Relaxed point defects in CdCuAlS3 (C222)

Each is one defect in a periodic cell, named by the atoms that it adds and removes. Nearby atoms may have rearranged, and its site needn't be the most stable one. Unless it was free, the lattice is the bulk crystal's, which may come from another functional.

One S vacancy (Al8Cd8Cu8S23, charge +2), relaxed in r2SCAN:
47
Lattice="2.7123 -8.2815 5.4706 2.7123 -8.2815 -5.4706 8.1369 8.2815 0" pbc="T T T"
S 9.466 -1.678 -4.077
S 6.747 -4.163 -4.03
Al 5.411 -2.832 -2.756
Cd 8.07 -0.017 -2.763
Al 8.133 -5.434 -2.745
Al 10.829 -2.902 -2.738
Cd 5.733 -8.636 -2.487
Al 2.205 -4.875 -2.145
S 6.747 -6.675 -1.418
S 4.182 -4.231 -1.41
S 9.48 -4.162 -1.41
S 1.36 -1.699 -1.438
S 6.754 -1.65 -1.386
S 9.49 1.548 -1.356
S 3.977 -9.932 -1.348
S 12.299 -6.603 -1.265
Cu 2.681 -3.073 -0.111
Cu 8.187 2.952 -0.072
Cu 5.408 -11.148 0.003
Cd 8.145 -8.26 0.017
Cu 10.833 -5.35 0.009
Cu 8.134 -2.905 -0.027
Cd 5.492 -0.013 0.039
Cu 5.339 5.344 -0.025
Cd 2.745 -8.262 0.072
Cu 5.48 -5.444 0.076
S 9.504 -6.64 1.34
S 4.103 -1.736 1.262
S 9.419 -1.558 1.348
S 6.777 1.692 1.344
S 6.792 -9.912 1.355
S 4.077 -6.648 1.412
S 1.374 -4.17 1.445
S 6.83 -4.162 1.388
S 12.17 -4.1 1.433
Al 10.744 -2.798 2.648
Cd 5.464 -8.276 2.739
Al 8.177 -5.43 2.711
Al 5.474 -2.888 2.688
Al 2.764 -5.422 2.766
Cd 8.117 0.112 2.765
S 9.491 -4.107 4.036
S 6.887 -6.694 4.073
S 4.08 -4.092 4.068
S 6.748 -1.597 4.063
Cu 5.847 -5.016 5.075
Cd 10.617 -0.266 5.242

One S vacancy (Al8Cd8Cu8S23, charge -2), relaxed in r2SCAN:
47
Lattice="2.7123 -8.2815 5.4706 2.7123 -8.2815 -5.4706 8.1369 8.2815 0" pbc="T T T"
Cu 8.189 -2.876 -5.382
Cd 3.076 -7.316 -4.696
S 9.659 -1.527 -4.183
S 6.749 -4.205 -4.083
Cd 5.566 -7.731 -3.577
Al 2.428 -5.589 -2.815
Al 5.334 -2.958 -2.763
Al 10.893 -2.765 -2.761
Cd 8.191 -0.076 -2.767
Al 8.116 -5.415 -2.69
S 4.17 -9.79 -1.539
S 3.946 -4.272 -1.518
S 9.516 -4.099 -1.452
S 6.744 -6.681 -1.421
S 6.708 -1.712 -1.436
S 12.354 -6.686 -1.272
S 1.177 -1.535 -1.242
S 9.312 1.603 -1.209
Cu 5.375 -11.167 -0.117
Cd 2.766 -8.32 -0.102
Cu 10.887 -5.343 -0.053
Cu 2.646 -2.909 -0.101
Cd 8.057 -8.308 -0.029
Cu 5.376 -5.394 -0.048
Cu 8.123 -2.909 -0.012
Cd 5.416 -0.134 0.071
Cu 2.818 2.523 0.066
Cu 8.02 2.923 0.146
S 9.539 -6.702 1.284
S 6.75 -9.945 1.369
S 4.043 -6.678 1.374
S 6.804 -4.204 1.397
S 12.103 -4.019 1.415
S 4.11 -1.82 1.417
S 9.481 -1.589 1.355
S 1.369 -4.159 1.453
S 6.715 1.561 1.467
Al 8.232 -5.464 2.658
Cd 5.327 -8.358 2.823
Al 2.723 -5.454 2.763
Al 5.452 -2.969 2.783
Al 10.827 -2.757 2.789
Cd 8.221 0.008 2.855
S 6.961 -6.767 3.976
S 9.478 -4.14 4.048
S 6.759 -1.671 4.125
S 4.137 -4.294 4.162

One S vacancy (Al8Cd8Cu8S23, charge +1, atomic moments summing to 0.6 μB), loosely relaxed in r2SCAN:
47
Lattice="2.7123 -8.2815 5.4706 2.7123 -8.2815 -5.4706 8.1369 8.2815 0" pbc="T T T"
Cd 3.093 -8.176 -5.118
S 9.561 -1.648 -4.152
S 6.787 -4.139 -4.049
Cd 5.168 -8.233 -3.072
Cd 8.079 -0.053 -2.854
Al 5.42 -2.836 -2.757
Al 8.124 -5.464 -2.745
Al 10.817 -2.89 -2.724
Al 2.156 -4.816 -2.107
S 6.665 -6.74 -1.551
S 4.053 -9.921 -1.415
S 4.181 -4.236 -1.421
S 9.489 -4.203 -1.402
S 1.282 -1.687 -1.358
S 6.771 -1.651 -1.395
S 9.488 1.536 -1.398
S 12.439 -6.698 -1.166
Cd 8.023 -8.286 -0.105
Cu 2.682 -3.071 -0.107
Cu 8.208 2.93 -0.074
Cu 5.375 -11.149 0.003
Cd 2.774 -8.301 0.019
Cu 5.511 -5.495 0.031
Cu 10.885 -5.427 -0.013
Cu 8.13 -2.938 -0.023
Cu 5.409 5.38 -0.013
Cd 5.501 -0.057 0.094
S 9.439 -6.687 1.276
S 4.05 -1.71 1.309
S 9.407 -1.55 1.34
S 6.783 -9.924 1.368
S 4.077 -6.672 1.409
S 6.789 -4.168 1.396
S 12.117 -4.068 1.446
S 6.818 1.646 1.39
S 9.51 4.074 1.478
Al 8.155 -5.462 2.682
Al 5.425 -2.856 2.699
Al 10.707 -2.756 2.696
Cd 5.407 -8.337 2.784
Al 2.766 -5.459 2.808
Cd 8.217 0.111 2.876
S 9.473 -4.151 4.024
S 6.898 -6.738 4.074
S 4.091 -4.114 4.096
S 6.755 -1.613 4.063
Cu 5.826 -5.102 5.126

One S vacancy (Al8Cd8Cu8S23, charge -1, atomic moments summing to 0.5 μB), relaxed in r2SCAN:
47
Lattice="2.7123 -8.2815 5.4706 2.7123 -8.2815 -5.4706 8.1369 8.2815 0" pbc="T T T"
Cd 3.129 -7.535 -4.881
S 9.653 -1.497 -4.188
S 6.749 -4.216 -4.089
Cd 5.385 -7.854 -3.341
Al 2.531 -5.519 -2.828
Al 5.365 -2.934 -2.766
Al 10.888 -2.767 -2.777
Cd 8.134 -0.066 -2.785
Al 8.144 -5.418 -2.717
S 4.163 -9.779 -1.543
S 6.74 -6.673 -1.453
S 3.98 -4.241 -1.507
S 9.52 -4.097 -1.456
S 6.732 -1.71 -1.422
S 9.397 1.602 -1.319
S 12.336 -6.683 -1.246
S 1.203 -1.544 -1.245
Cu 5.378 -11.146 -0.115
Cd 2.758 -8.316 -0.079
Cu 2.668 -2.908 -0.071
Cd 8.049 -8.297 -0.042
Cu 5.381 -5.4 -0.033
Cu 10.854 -5.353 -0.023
Cu 8.131 -2.927 0.009
Cd 5.459 -0.115 0.074
Cu 2.759 2.589 0.071
Cu 8.079 2.897 0.078
Cu 5.477 5.408 0.072
S 9.469 -6.679 1.313
S 6.762 -9.94 1.367
S 4.039 -6.676 1.38
S 1.371 -4.169 1.444
S 6.775 -4.193 1.413
S 12.138 -4.042 1.395
S 4.085 -1.744 1.405
S 9.505 -1.612 1.358
S 6.77 1.571 1.45
Al 8.171 -5.454 2.713
Cd 5.342 -8.363 2.798
Al 2.714 -5.456 2.77
Al 5.431 -2.923 2.774
Al 10.841 -2.787 2.794
Cd 8.234 -0.013 2.856
S 6.892 -6.764 4.059
S 4.113 -4.255 4.139
S 9.482 -4.151 4.061
S 6.753 -1.659 4.127

One S vacancy (Al8Cd8Cu8S23, charge -3, atomic moments summing to 0.4 μB), relaxed in r2SCAN:
47
Lattice="2.7123 -8.2815 5.4706 2.7123 -8.2815 -5.4706 8.1369 8.2815 0" pbc="T T T"
Cd 3.096 -7.435 -4.652
S 9.606 -1.623 -4.167
S 6.748 -4.169 -4.052
Cd 5.583 -7.755 -3.685
Al 2.587 -5.519 -2.909
Cd 8.254 -0.053 -2.768
Al 8.092 -5.433 -2.695
Al 5.354 -2.914 -2.728
Al 10.873 -2.793 -2.735
S 4.146 -9.846 -1.496
S 3.97 -4.196 -1.463
S 6.718 -6.703 -1.431
S 9.487 -4.126 -1.433
S 6.696 -1.624 -1.41
S 12.37 -6.708 -1.255
S 1.157 -1.557 -1.265
S 9.406 1.66 -1.277
Cu 5.368 -11.201 -0.09
Cd 2.764 -8.305 -0.123
Cu 10.888 -5.362 -0.065
Cu 2.618 -2.891 -0.061
Cd 8.034 -8.308 -0.03
Cu 5.385 -5.391 -0.046
Cu 8.107 -2.873 -0.034
Cd 5.325 -0.072 0.121
Cu 2.796 2.586 0.094
Cu 8.062 2.898 0.097
Cu 5.453 5.365 0.066
S 9.549 -6.726 1.272
S 9.471 -1.571 1.349
S 6.743 -9.946 1.382
S 4.038 -6.673 1.377
S 6.815 -4.191 1.38
S 12.081 -4.026 1.402
S 4.108 -1.873 1.451
S 6.746 1.59 1.467
S 9.495 4.108 1.476
Al 8.237 -5.47 2.621
Cd 5.32 -8.353 2.842
Al 2.721 -5.459 2.782
Al 5.455 -2.993 2.793
Al 10.817 -2.769 2.765
Cd 8.218 0.02 2.861
S 6.939 -6.716 3.94
S 9.478 -4.158 4.026
S 6.752 -1.672 4.127
S 4.142 -4.299 4.175

One Cd vacancy (Al8Cd7Cu8S24, charge -2), relaxed in r2SCAN:
47
Lattice="2.7123 -8.2815 5.4706 2.7123 -8.2815 -5.4706 8.1369 8.2815 0" pbc="T T T"
Cd 2.834 -8.226 -5.319
S 6.787 -4.115 -4.054
S 9.526 -1.638 -4.094
S 4.15 -6.676 -3.961
Al 2.759 -5.436 -2.778
Al 8.092 -5.438 -2.69
Al 5.42 -2.85 -2.733
Al 10.894 -2.832 -2.688
Cd 8.135 -0.005 -2.729
S 4.152 -9.875 -1.511
S 6.706 -6.683 -1.509
S 4.05 -4.106 -1.416
S 9.493 -4.137 -1.416
S 1.325 -1.623 -1.356
S 9.522 1.644 -1.384
S 12.267 -6.676 -1.347
S 6.723 -1.597 -1.347
Cu 5.378 -11.153 -0.055
Cd 2.841 -8.319 -0.146
Cd 8.015 -8.236 -0.142
Cu 5.484 -5.391 -0.06
Cu 10.85 -5.384 -0.001
Cu 8.135 -2.887 0.004
Cu 8.133 2.892 -0.006
Cu 5.424 5.394 -0.002
Cu 8.104 -13.702 0.052
Cu 2.742 -2.869 0.063
Cd 5.309 -0.052 0.157
S 9.443 -6.683 1.35
S 9.547 -1.589 1.346
S 4.066 -12.41 1.418
S 6.804 -9.909 1.355
S 4.052 -6.648 1.35
S 6.784 -4.148 1.416
S 6.75 1.645 1.382
S 9.483 4.116 1.423
S 3.992 -1.605 1.511
Cd 5.425 -8.278 2.737
Al 2.722 -5.428 2.736
Al 8.136 -5.434 2.725
Al 5.382 -2.841 2.696
Al 10.853 -2.837 2.724
Cd 8.143 0.013 2.741
S 9.495 -4.136 4.037
S 6.823 -6.659 4.113
S 4.085 -4.168 4.057
S 6.754 -1.635 4.087

One Al vacancy (Al7Cd8Cu8S24, charge -3), relaxed in r2SCAN:
47
Lattice="2.7123 -8.2815 5.4706 2.7123 -8.2815 -5.4706 8.1369 8.2815 0" pbc="T T T"
Cd 2.818 -8.239 -5.435
S 4.093 -6.642 -4.16
S 6.758 -4.14 -4.053
S 9.513 -1.622 -4.124
Cd 5.347 -8.206 -2.811
Al 8.078 -5.412 -2.718
Al 10.847 -2.833 -2.749
Cd 8.244 0.077 -2.654
Al 5.352 -2.936 -2.645
S 4.041 -9.893 -1.39
S 12.22 -6.642 -1.383
S 4.077 -4.169 -1.394
S 9.461 -4.117 -1.449
S 1.3 -1.675 -1.383
S 6.766 -1.609 -1.423
S 6.806 -6.667 -1.335
S 9.505 1.664 -1.34
Cd 10.751 0.045 -0.055
Cu 5.338 -11.214 0.024
Cu 5.418 -5.312 -0.003
Cu 10.841 -5.296 -0.016
Cu 2.773 -2.922 -0.034
Cu 8.12 -2.861 -0.013
Cd 5.432 -0.035 0.002
Cu 8.143 2.828 0.016
Cu 5.425 5.354 0.008
Cd 8.116 -8.309 0.053
S 9.495 -6.66 1.339
S 6.788 -9.948 1.383
S 4.062 -6.661 1.389
S 12.173 -4.167 1.388
S 1.353 -4.131 1.421
S 6.815 -4.142 1.434
S 4.104 -1.636 1.417
S 9.493 -1.62 1.39
S 6.703 1.635 1.41
Al 10.898 -2.934 2.64
Al 2.713 -5.424 2.727
Al 8.196 -5.431 2.719
Al 5.43 -2.883 2.744
Cd 8.141 0.014 2.739
Cd 5.392 -8.329 2.751
S 6.854 -6.674 4.048
S 4.067 -4.143 4.056
S 9.505 -4.149 4.054
S 6.754 -1.637 4.107
Cu 5.444 -5.457 5.44

One Al vacancy (Al7Cd8Cu8S24, charge -2, atomic moments summing to 0.9 μB), relaxed in r2SCAN:
47
Lattice="2.7123 -8.2815 5.4706 2.7123 -8.2815 -5.4706 8.1369 8.2815 0" pbc="T T T"
Cd 2.813 -8.234 -5.416
S 4.083 -6.636 -4.125
S 6.758 -4.156 -4.061
S 9.511 -1.627 -4.122
Cd 5.351 -8.219 -2.805
Al 8.08 -5.423 -2.72
Al 5.375 -2.93 -2.661
Al 10.832 -2.843 -2.747
Cd 8.242 0.074 -2.657
S 4.028 -9.903 -1.381
S 12.221 -6.642 -1.371
S 4.072 -4.152 -1.403
S 9.458 -4.133 -1.437
S 1.31 -1.672 -1.377
S 6.772 -1.611 -1.422
S 9.503 1.68 -1.362
S 6.792 -6.661 -1.332
Cd 10.739 0.063 -0.059
Cu 5.358 -11.213 -0.007
Cd 8.119 -8.309 0.041
Cu 5.402 -5.294 -0.023
Cu 10.851 -5.276 0.017
Cu 2.765 -2.933 -0.027
Cu 8.121 -2.857 -0.014
Cd 5.435 -0.034 -0.004
Cu 8.142 2.816 0.014
Cu 5.426 5.347 0.01
S 9.494 -6.658 1.338
S 6.79 -9.95 1.386
S 4.058 -6.657 1.385
S 6.818 -4.146 1.426
S 12.183 -4.129 1.373
S 4.106 -1.643 1.412
S 9.497 -1.618 1.384
S 6.708 1.625 1.411
S 9.481 4.143 1.425
Cd 5.393 -8.32 2.748
Al 2.709 -5.433 2.73
Al 8.196 -5.431 2.719
Al 5.446 -2.88 2.74
Al 10.886 -2.916 2.66
Cd 8.146 0.011 2.744
S 6.85 -6.671 4.048
S 4.081 -4.15 4.049
S 9.51 -4.15 4.054
S 6.759 -1.639 4.11
Cu 5.423 -5.485 5.446

One interstitial S atom (Al8Cd8Cu8S25, charge -2), loosely relaxed in r2SCAN:
49
Lattice="2.7123 -8.2815 5.4706 2.7123 -8.2815 -5.4706 8.1369 8.2815 0" pbc="T T T"
Cd 2.718 -8.212 -5.238
S 4.485 -6.508 -4.537
S 9.456 -1.714 -4.11
S 6.702 -4.01 -4.03
Al 3.072 -5.418 -3.082
Al 5.296 -2.794 -2.764
Cd 5.226 -8.198 -2.739
Al 10.791 -2.874 -2.7
Cd 8.142 0.01 -2.545
Al 7.806 -5.193 -2.415
S 10.52 0.988 -2.314
S 3.997 -4.12 -1.46
S 6.653 -1.773 -1.377
S 4.065 -10.02 -1.336
S 12.223 -6.69 -1.344
S 9.451 -4.068 -1.281
S 1.348 -1.617 -1.252
S 6.85 4.015 -1.325
S 6.544 -6.613 -1.165
Cd 8.162 -8.207 -0.055
S 8.315 0.724 -0.057
Cu 5.412 5.347 -0.07
Cu 5.457 -11.221 0.015
Cu 10.884 -5.371 -0.018
Cd 10.738 -0.072 0.047
Cu 5.244 -5.279 0.149
Cu 2.715 -2.897 0.107
Cu 8.108 -2.866 0.126
Cd 5.661 0.057 0.112
Cu 7.827 2.871 0.439
S 6.739 -9.814 1.333
S 4.141 -12.475 1.43
S 3.943 -6.67 1.423
S 9.568 -6.665 1.375
S 4.089 -1.553 1.397
S 6.763 -4.14 1.47
S 9.447 4.114 1.466
S 9.64 -1.844 1.568
S 6.307 1.79 1.856
Cd 8.161 0.072 2.529
Al 8.225 -5.419 2.703
Al 5.424 -2.784 2.726
Cd 5.358 -8.257 2.798
Al 2.674 -5.418 2.795
Al 10.977 -2.984 2.89
S 6.99 -6.738 4.004
S 4.101 -4.097 4.015
S 6.791 -1.571 4.06
Cu 5.785 -5.198 5.134

One interstitial S atom (Al8Cd8Cu8S25, charge -1, atomic moments summing to 0.8 μB), loosely relaxed in r2SCAN:
49
Lattice="2.7123 -8.2815 5.4706 2.7123 -8.2815 -5.4706 8.1369 8.2815 0" pbc="T T T"
Cd 2.7 -8.232 -5.28
S 4.41 -6.518 -4.442
S 9.451 -1.715 -4.11
S 6.728 -4.047 -4.012
Al 3.003 -5.385 -3.013
Cd 5.299 -8.234 -2.732
Al 5.319 -2.816 -2.733
Al 10.804 -2.847 -2.689
Cd 8.082 -0.002 -2.615
Al 7.878 -5.247 -2.448
S 10.472 0.962 -2.314
S 4.004 -4.123 -1.424
S 6.688 -1.76 -1.359
S 4.079 -9.998 -1.323
S 12.225 -6.676 -1.345
S 9.468 -4.089 -1.303
S 1.334 -1.611 -1.269
S 6.814 4.056 -1.346
S 6.597 -6.625 -1.193
S 8.404 0.916 -0.18
Cu 5.454 -11.219 0.025
Cd 8.156 -8.238 -0.032
Cu 10.883 -5.372 -0.011
Cu 5.387 5.341 -0.049
Cu 5.286 -5.302 0.126
Cu 2.698 -2.888 0.091
Cu 8.117 -2.893 0.106
Cd 5.616 0.022 0.069
Cd 10.794 -0.049 0.07
Cu 7.774 2.942 0.447
S 4.11 -12.456 1.438
S 6.761 -9.847 1.358
S 3.97 -6.653 1.427
S 9.536 -6.65 1.367
S 4.092 -1.577 1.391
S 6.764 -4.142 1.464
S 9.608 -1.802 1.51
S 9.451 4.139 1.476
S 6.382 1.707 1.794
Cd 8.201 0.047 2.566
Al 8.198 -5.422 2.71
Al 5.425 -2.801 2.736
Cd 5.371 -8.27 2.786
Al 2.682 -5.409 2.795
Al 10.939 -2.945 2.867
S 6.954 -6.729 4.033
S 4.101 -4.108 4.042
S 6.785 -1.577 4.064
Cu 5.74 -5.232 5.218

One interstitial Cd atom (Al8Cd9Cu8S24, charge +2), loosely relaxed in r2SCAN:
49
Lattice="2.7123 -8.2815 5.4706 2.7123 -8.2815 -5.4706 8.1369 8.2815 0" pbc="T T T"
Cd 2.724 -8.247 -5.358
Cu 5.463 -5.339 -5.383
Cu 8.064 -2.878 -5.289
S 4.099 -6.614 -4.06
S 9.55 -1.669 -4.051
S 6.77 -4.143 -3.924
Cd 8.047 -0.151 -2.754
Cd 5.424 -8.23 -2.651
Al 2.833 -5.36 -2.71
Al 5.412 -2.845 -2.632
Al 10.828 -2.809 -2.576
Al 8.073 -5.392 -2.549
S 9.627 1.53 -1.445
S 6.819 -12.4 -1.298
S 4.055 -9.862 -1.275
S 4.061 -4.109 -1.306
S 9.491 -4.126 -1.297
S 1.324 -1.605 -1.272
S 6.746 -1.638 -1.26
S 6.748 -6.63 -1.214
S 12.218 -6.614 -1.24
Cu 5.503 -11.08 -0.004
Cd 8.041 -8.379 -0.01
Cu 5.366 -5.359 0.107
Cu 10.847 -5.349 0.116
Cu 8.123 -2.907 0.081
Cu 2.731 -2.845 0.067
Cd 5.349 -0.039 0.051
Cd 2.781 -8.312 0.187
Cd 8.13 2.872 0.184
S 9.373 -6.677 1.411
S 6.727 -4.105 1.447
S 9.458 -1.599 1.432
S 4.118 -12.334 1.481
S 6.773 -9.902 1.5
S 4.019 -6.613 1.481
S 4.061 -1.612 1.487
S 1.464 -4.016 1.623
S 6.619 1.508 1.612
Cu 10.852 -5.465 2.731
Al 8.001 -5.422 2.741
Cd 5.413 -8.243 2.839
Al 5.412 -2.848 2.809
Al 10.865 -2.723 2.769
Al 2.75 -5.412 2.909
Cd 8.179 -0.02 2.93
S 9.391 -4.043 4.015
S 6.798 -6.62 4.195
S 6.773 -1.673 4.194

One interstitial Al atom (Al9Cd8Cu8S24, charge +3), loosely relaxed in r2SCAN:
49
Lattice="2.7123 -8.2815 5.4706 2.7123 -8.2815 -5.4706 8.1369 8.2815 0" pbc="T T T"
Cd 2.708 -8.209 -5.371
Cu 5.367 -5.346 -5.348
Cu 8.055 -2.834 -5.263
S 4.015 -6.604 -3.973
S 6.749 -4.138 -3.959
S 9.52 -1.601 -4.036
Cd 5.424 -8.218 -2.656
Cd 8.008 -0.119 -2.711
Al 8.107 -5.35 -2.615
Al 2.808 -5.306 -2.62
Al 5.417 -2.844 -2.631
Al 10.789 -2.785 -2.605
S 6.773 -12.417 -1.34
S 4.051 -9.881 -1.313
S 6.835 -6.642 -1.284
S 12.203 -6.602 -1.283
S 4.096 -4.095 -1.256
S 9.496 -4.118 -1.317
S 6.812 4.142 -1.291
S 6.756 -1.655 -1.238
S 1.348 -1.572 -1.239
S 4.046 1.659 -1.214
S 9.501 1.682 -1.21
Cu 5.485 -11.096 -0.013
Cd 8.046 -8.422 -0.026
Cu 5.458 -5.386 0.077
Cu 10.847 -5.341 0.081
Cu 8.121 -2.939 0.094
Cu 2.723 -2.849 0.092
Cd 5.354 -0.049 0.051
Cd 2.785 -8.382 0.208
Al 8.134 2.919 0.15
S 9.342 -6.679 1.416
S 4.036 -6.621 1.424
S 6.773 1.659 1.432
S 4.117 -12.33 1.513
S 6.765 -9.917 1.494
S 6.77 -4.139 1.495
S 9.465 -1.666 1.475
S 4.068 -1.613 1.498
S 9.462 4.177 1.481
Cu 10.876 -5.548 2.626
Cd 5.428 -8.231 2.824
Al 8.003 -5.469 2.813
Al 2.741 -5.443 2.842
Al 5.418 -2.867 2.809
Al 10.908 -2.722 2.827
Cd 8.182 -0.007 2.878
S 6.801 -1.671 4.155

One interstitial Al atom (Al9Cd8Cu8S24, charge +2, atomic moments summing to 0.5 μB), loosely relaxed in r2SCAN:
49
Lattice="2.7123 -8.2815 5.4706 2.7123 -8.2815 -5.4706 8.1369 8.2815 0" pbc="T T T"
Cd 10.553 0.269 -5.006
S 9.584 -1.893 -4.131
S 4.154 -6.535 -3.963
S 6.731 -4.102 -3.935
Cu 8.792 1.992 -3.372
Cd 8.074 -0.362 -2.845
Cd 5.426 -8.239 -2.62
Al 2.836 -5.321 -2.605
Al 8.085 -5.328 -2.602
Al 10.837 -2.851 -2.58
Al 5.376 -2.825 -2.615
S 12.227 -6.588 -1.363
S 6.752 -12.372 -1.336
S 4.022 -9.87 -1.275
S 6.819 -6.618 -1.268
S 9.456 -4.088 -1.292
S 6.797 4.123 -1.3
S 4.058 -4.046 -1.228
S 6.724 -1.632 -1.236
S 9.486 1.744 -1.153
S 1.171 -1.448 -1.146
Cu 10.85 -5.319 -0.038
Cu 2.637 -2.744 0.042
Cu 5.314 5.312 0.043
Cu 8.143 -13.57 0.055
Cu 5.404 -11.147 0.066
Cd 8.07 -8.324 0.09
Cu 5.45 -5.337 0.08
Cu 8.089 -2.897 0.124
Cd 5.367 0.019 0.054
Cd 10.847 -0.03 0.19
Al 8.135 2.969 0.165
S 4.099 -6.64 1.421
S 9.35 -6.587 1.43
S 6.737 -9.903 1.5
S 1.386 -4.099 1.5
S 6.747 -4.097 1.528
S 9.475 -1.663 1.484
S 4.062 -1.576 1.472
S 6.765 1.705 1.46
S 4.07 -12.354 1.575
Al 2.8 -5.448 2.805
Al 8.04 -5.423 2.818
Al 5.393 -2.813 2.819
Cd 5.362 -8.287 2.903
Al 10.886 -2.728 2.889
Cd 8.184 -0.014 2.874
S 6.761 -6.611 4.218
S 6.747 -1.607 4.187

S in place of one Cu atom (Al8Cd8Cu7S25, charge +1), relaxed in r2SCAN:
48
Lattice="2.7123 -8.2815 5.4706 2.7123 -8.2815 -5.4706 8.1369 8.2815 0" pbc="T T T"
Cd 10.835 0.025 -5.442
S 9.44 -1.624 -4.155
S 4.024 -6.58 -4.114
S 6.767 -4.139 -4.001
Cd 5.604 -8.077 -2.867
Al 10.735 -2.963 -2.913
Al 8.144 -5.416 -2.702
Cd 8.124 0.006 -2.708
Al 2.733 -5.412 -2.644
Al 5.461 -2.834 -2.638
S 3.995 -9.862 -1.689
S 12.226 -6.625 -1.356
S 9.517 -4.137 -1.412
S 6.859 -6.64 -1.293
S 4.096 -4.143 -1.346
S 1.323 -1.615 -1.302
S 6.81 -1.616 -1.289
S 9.584 1.543 -1.324
S 6.751 4.125 -1.338
S 5.028 -11.398 -0.717
Cu 8.114 -13.57 -0.024
Cu 5.446 -5.379 0.029
Cu 10.83 -5.387 0.038
Cu 2.711 -2.907 -0.005
Cu 8.189 -2.901 0.023
Cd 5.431 0.052 -0.034
Cu 8.133 2.818 -0.038
Cu 5.346 5.352 0.001
Cd 2.759 -8.32 0.108
Cd 8.122 -8.339 0.11
S 4.079 -1.606 1.343
S 9.488 4.094 1.338
S 4.106 -6.672 1.395
S 9.453 -6.651 1.413
S 6.813 -4.132 1.402
S 9.55 -1.66 1.408
S 6.752 1.632 1.4
S 6.849 -9.925 1.516
S 12.084 -4.241 1.624
Al 5.528 -2.744 2.632
Al 2.66 -5.481 2.661
Cd 8.162 0.016 2.742
Cd 5.458 -8.318 2.802
Al 8.142 -5.4 2.764
Al 10.826 -2.862 2.856
S 4.136 -4.149 3.887
S 6.756 -6.581 4.126
S 6.764 -1.6 4.098

S in place of one Cd atom (Al8Cd7Cu8S25, charge +1, atomic moments summing to 0.8 μB), loosely relaxed in r2SCAN:
48
Lattice="2.7123 -8.2815 5.4706 2.7123 -8.2815 -5.4706 8.1369 8.2815 0" pbc="T T T"
S 3.978 -6.442 -4.219
S 9.566 -1.768 -4.175
S 6.779 -4.158 -4.036
Cd 8.241 -0.122 -2.863
Cd 5.374 -8.354 -2.842
Al 10.82 -2.911 -2.762
Al 8.14 -5.454 -2.719
Al 2.591 -5.32 -2.69
Al 5.422 -2.848 -2.717
S 6.724 -6.704 -1.453
S 4.017 -9.922 -1.416
S 4.095 -4.197 -1.416
S 9.474 -4.169 -1.386
S 6.789 -1.637 -1.386
S 9.491 1.593 -1.415
S 1.262 -1.758 -1.281
S 12.312 -6.441 -1.247
S 5.446 -15.84 -0.005
Cu 8.222 -13.61 -0.04
Cu 5.406 -11.145 -0.014
Cd 2.716 -8.276 -0.001
Cd 8.051 -8.299 0.002
Cu 5.447 -5.434 0.024
Cu 2.718 -2.966 -0.02
Cu 8.137 -2.899 0.017
Cd 5.512 0.018 0.008
Cu 8.135 2.862 -0.023
Cu 5.417 5.318 0.021
Cu 10.75 -5.374 0.058
S 4.12 -1.656 1.31
S 6.771 -9.93 1.41
S 4.1 -6.708 1.411
S 9.453 -6.726 1.375
S 6.793 -4.167 1.4
S 12.157 -4.1 1.385
S 9.509 -1.612 1.397
S 9.507 4.069 1.426
S 6.84 1.609 1.457
Al 8.126 -5.477 2.727
Al 2.85 -5.349 2.682
Al 5.476 -2.829 2.704
Al 10.829 -2.861 2.772
Cd 8.207 -0.02 2.845
Cd 5.324 -8.414 2.894
S 9.472 -4.204 4.046
S 4.114 -4.068 4.05
S 6.803 -6.702 4.105
S 6.765 -1.632 4.132

S in place of one Al atom (Al7Cd8Cu8S25, charge +1), loosely relaxed in r2SCAN:
48
Lattice="2.7123 -8.2815 5.4706 2.7123 -8.2815 -5.4706 8.1369 8.2815 0" pbc="T T T"
S 4.195 -6.672 -4.216
S 6.78 -4.138 -4.066
S 9.502 -1.611 -4.094
Al 5.423 -2.858 -2.757
Cd 5.493 -8.321 -2.73
S 2.905 -5.687 -2.713
Al 8.119 -5.42 -2.73
Al 10.83 -2.842 -2.73
Cd 8.142 0.024 -2.711
S 4.022 -9.861 -1.399
S 6.813 -6.67 -1.364
S 12.221 -6.631 -1.361
S 9.466 -4.128 -1.422
S 1.345 -1.662 -1.386
S 6.743 -1.639 -1.389
S 4.118 -4.148 -1.332
S 9.394 1.629 -1.201
Cu 8.179 -13.624 -0.065
Cu 5.367 -11.162 -0.046
Cd 8.144 -8.314 0.026
Cu 5.447 -5.363 -0.013
Cu 10.816 -5.317 0.02
Cu 2.728 -2.948 -0.024
Cu 8.109 -2.881 -0.015
Cd 5.427 -0.012 -0.004
Cu 5.44 5.377 0.002
Cd 10.827 -0.007 0.057
Cu 8.061 2.935 0.062
S 12.109 -4.031 1.252
S 4.099 -1.676 1.342
S 6.776 -9.94 1.37
S 9.474 -6.657 1.366
S 4.054 -6.637 1.38
S 6.797 -4.152 1.408
S 9.463 -1.628 1.382
S 6.734 1.62 1.393
S 9.482 4.161 1.434
Cd 5.419 -8.288 2.731
Al 2.71 -5.419 2.738
Al 8.151 -5.426 2.728
Al 5.445 -2.873 2.722
Al 10.84 -2.855 2.696
Cd 8.127 0.011 2.764
S 4.059 -4.113 4.042
S 9.497 -4.133 4.046
S 6.812 -6.66 4.085
S 6.758 -1.649 4.1
Cd 10.826 -0.03 5.423
